Relaxed structures: P6222 NbGe2(0001) on Fm-3m PrH2(111)

4 cells of NbGe2(0001) on 7 of PrH2(111), with [2-1-10] along [2-31]; the film is strained by +4.6% and +4.6% in the plane and −2.0% along its normal. The learned potential PET-MAD placed the film on the substrate, for up to three pairs of terminations. DFT then relaxed up to 6 Å on each side of the interface, with the rest of the substrate held and the rest of the film rigid, and the same atoms of each slab alone.

The interface (48 Ge, 56 H, 24 Nb and 28 Pr atoms), relaxed in r2SCAN+rVV10:
156
Lattice="-1.9592 10.1805 0 -7.8369 -6.787 0 0 0 38.4" pbc="T T F"
H -7.841 -4.525 6.976
H -5.882 -1.132 6.976
H -1.964 -1.132 6.976
H -7.841 2.262 6.976
H -3.923 2.262 6.976
H -5.882 5.655 6.976
H -1.964 5.655 6.976
Pr -5.88 -3.396 7.919
Pr -7.84 -0.003 7.919
Pr -3.921 -0.003 7.919
Pr -0.002 -0.003 7.919
Pr -5.88 3.391 7.919
Pr -1.962 3.391 7.919
Pr -3.921 6.784 7.919
H -7.846 -2.266 8.693
H -3.927 -2.266 8.693
H -5.887 1.128 8.693
H -1.968 1.128 8.693
H -7.846 4.521 8.693
H -3.927 4.521 8.693
H -1.968 7.915 8.693
H -5.879 -3.392 10.26
H -7.838 0.001 10.26
H -3.919 0.001 10.26
H -0.001 0.001 10.26
H -5.879 3.395 10.26
H -1.96 3.395 10.26
H -3.919 6.788 10.26
Pr -7.836 -2.263 11.14
Pr -3.918 -2.263 11.14
Pr -5.877 1.13 11.14
Pr -1.959 1.13 11.14
Pr -7.836 4.524 11.14
Pr -3.918 4.524 11.14
Pr -1.959 7.917 11.14
H -7.837 -4.525 11.998
H -5.878 -1.131 11.998
H -1.959 -1.131 11.998
H -7.837 2.262 11.998
H -3.919 2.262 11.998
H -5.878 5.656 11.998
H -1.959 5.656 11.998
H -3.918 4.516 13.534
H -1.966 7.906 13.546
H -7.833 -2.255 13.555
H -3.919 -2.27 13.56
H -5.863 1.114 13.559
H -1.945 1.143 13.551
H -7.829 4.514 13.557
Pr -5.867 -1.153 14.348
Pr -1.931 -1.117 14.34
Pr -7.871 2.261 14.325
Pr -3.878 2.25 14.338
Pr -5.893 5.628 14.328
Pr -1.973 5.673 14.324
Pr -7.82 -4.55 14.359
H -7.843 0.001 15.135
H -5.912 3.369 15.11
H -1.927 3.375 15.127
H -3.932 6.814 15.111
H -5.868 -3.424 15.189
H -3.9 -0.008 15.152
H -9.791 3.396 15.218
H -3.935 4.498 16.402
H -7.807 -2.255 16.629
H -3.968 -2.275 16.713
H -5.89 1.088 16.663
H -2.016 5.875 16.733
H -7.822 -4.634 16.811
H -1.914 -1.119 16.776
H -3.712 2.192 16.752
H -7.939 2.314 16.773
H -6.083 5.486 16.755
H -5.884 -1.129 16.86
Pr -7.864 -0.03 17.515
Pr -5.78 3.249 17.499
Pr -1.934 3.595 17.525
Pr -4.103 6.669 17.513
Pr -3.953 0.018 17.574
Pr -5.848 -3.371 17.656
Pr -2.014 10.112 17.73
H -1.8 1.551 18.547
H -7.559 4.35 18.522
H -2.295 7.756 18.484
Ge -3.911 4.381 19.946
Ge -3.755 -3.139 20.094
Ge -8.551 -1.673 20.075
Ge -4.712 1.725 20.109
Ge -2.792 -0.583 20.23
Ge -7.702 1.388 20.172
Ge -6.91 -3.919 20.338
Nb -5.77 -1.068 20.421
Nb -1.838 2.193 20.401
Nb -6.963 4.153 20.383
Nb -2.709 7.496 20.376
Ge -9.686 3.47 20.556
Nb -8.199 -0.224 22.431
Ge -5.298 0.442 22.449
Nb -4.291 3.186 22.444
Ge -1.389 3.816 22.431
Ge -6.246 5.564 22.438
Ge -3.313 5.904 22.362
Ge -6.234 -2.52 22.499
Nb -3.317 -1.911 22.518
Ge -2.35 0.859 22.515
Ge -7.195 2.611 22.483
Nb -7.211 -5.24 22.631
Ge -2.347 8.792 22.572
Nb -7.738 -2.758 24.711
Ge -4.811 -2.172 24.718
Ge -6.742 0.112 24.695
Nb -3.823 0.636 24.723
Ge -0.91 1.189 24.744
Nb -8.685 2.357 24.727
Ge -5.75 2.895 24.708
Ge -2.817 3.488 24.69
Ge -7.646 5.198 24.738
Nb -4.767 5.746 24.702
Ge -1.875 6.264 24.669
Ge -3.813 8.559 24.739
Ge -6.73 -3.873 26.94
Ge -8.714 -1.615 26.94
Nb -5.763 -1.05 26.939
Ge -2.812 -0.479 26.94
Ge -7.71 1.217 26.94
Ge -4.795 1.778 26.94
Nb -1.844 2.344 26.939
Ge -9.693 3.475 26.94
Nb -6.742 4.04 26.939
Ge -3.791 4.611 26.94
Ge -5.775 6.868 26.94
Nb -2.824 7.434 26.939
Ge -6.221 -2.445 29.126
Ge -5.307 0.346 29.127
Ge -2.303 0.949 29.126
Ge -7.201 2.645 29.126
Ge -1.389 3.74 29.127
Ge -6.287 5.436 29.127
Ge -3.282 6.039 29.126
Ge -2.369 8.83 29.127
Nb -7.237 -5.292 29.163
Nb -3.318 -1.898 29.163
Nb -8.216 -0.201 29.163
Nb -4.298 3.192 29.163
Nb -7.726 -2.739 31.167
Nb -3.808 0.655 31.167
Nb -8.706 2.352 31.167
Nb -4.787 5.745 31.167
Ge -4.903 -2.161 31.378
Ge -6.64 0.077 31.377
Ge -0.984 1.232 31.378
Ge -5.882 2.929 31.378
Ge -2.721 3.471 31.377
Ge -7.62 5.168 31.377
Ge -1.964 6.322 31.378
Ge -3.701 8.561 31.377

The strained slab of P6222 NbGe2(0001) alone (48 Ge and 24 Nb atoms), relaxed in r2SCAN+rVV10:
72
Lattice="-1.9592 10.1805 0 -7.8369 -6.787 0 0 0 25.6" pbc="T T F"
Ge -7.796 -6.519 7.143
Ge -8.256 -1.93 7.095
Ge -2.785 -0.688 7.142
Ge -4.306 1.406 7.058
Ge -8.239 1.56 7.057
Ge -4.296 4.916 7.092
Ge -6.729 -4.034 7.159
Ge -3.868 -3.171 7.159
Nb -5.593 -1.112 7.412
Nb -1.692 2.306 7.412
Nb -6.955 4.089 7.412
Nb -3.015 7.452 7.412
Ge -5.335 0.482 9.403
Ge -2.384 0.859 9.448
Ge -7.213 2.49 9.4
Nb -4.317 3.183 9.449
Ge -1.418 3.872 9.417
Ge -3.296 5.891 9.418
Ge -2.328 8.901 9.448
Ge -6.298 -2.53 9.46
Nb -8.232 -0.208 9.451
Ge -6.252 5.505 9.461
Nb -7.251 -5.301 9.553
Nb -3.34 -1.904 9.554
Nb -7.75 -2.766 11.688
Ge -4.847 -2.184 11.695
Ge -6.754 0.087 11.66
Nb -3.831 0.628 11.688
Ge -0.931 1.209 11.691
Nb -8.718 2.346 11.687
Ge -5.794 2.886 11.659
Ge -2.842 3.478 11.663
Ge -7.702 5.156 11.696
Nb -4.799 5.739 11.689
Ge -1.87 6.282 11.663
Ge -3.781 8.551 11.691
Ge -7.756 -6.715 13.907
Ge -6.752 -3.883 13.906
Ge -3.837 -3.322 13.907
Ge -8.735 -1.625 13.907
Nb -5.784 -1.06 13.906
Ge -2.833 -0.489 13.906
Ge -7.731 1.208 13.906
Ge -4.817 1.769 13.907
Nb -1.865 2.334 13.906
Nb -6.764 4.031 13.906
Ge -3.813 4.601 13.906
Nb -2.845 7.424 13.906
Nb -7.258 -5.301 16.129
Ge -6.243 -2.455 16.093
Nb -3.34 -1.908 16.129
Nb -8.238 -0.211 16.129
Ge -5.329 0.336 16.094
Ge -2.324 0.939 16.093
Ge -7.222 2.635 16.093
Nb -4.319 3.182 16.129
Ge -1.41 3.73 16.094
Ge -6.309 5.427 16.094
Ge -3.304 6.029 16.093
Ge -2.39 8.82 16.094
Nb -7.748 -2.748 18.134
Nb -3.829 0.645 18.134
Nb -8.727 2.342 18.134
Nb -4.809 5.735 18.134
Ge -4.924 -2.171 18.344
Ge -6.661 0.068 18.343
Ge -1.006 1.222 18.344
Ge -5.904 2.919 18.344
Ge -2.743 3.461 18.343
Ge -7.641 5.158 18.343
Ge -1.985 6.313 18.344
Ge -3.723 8.551 18.343
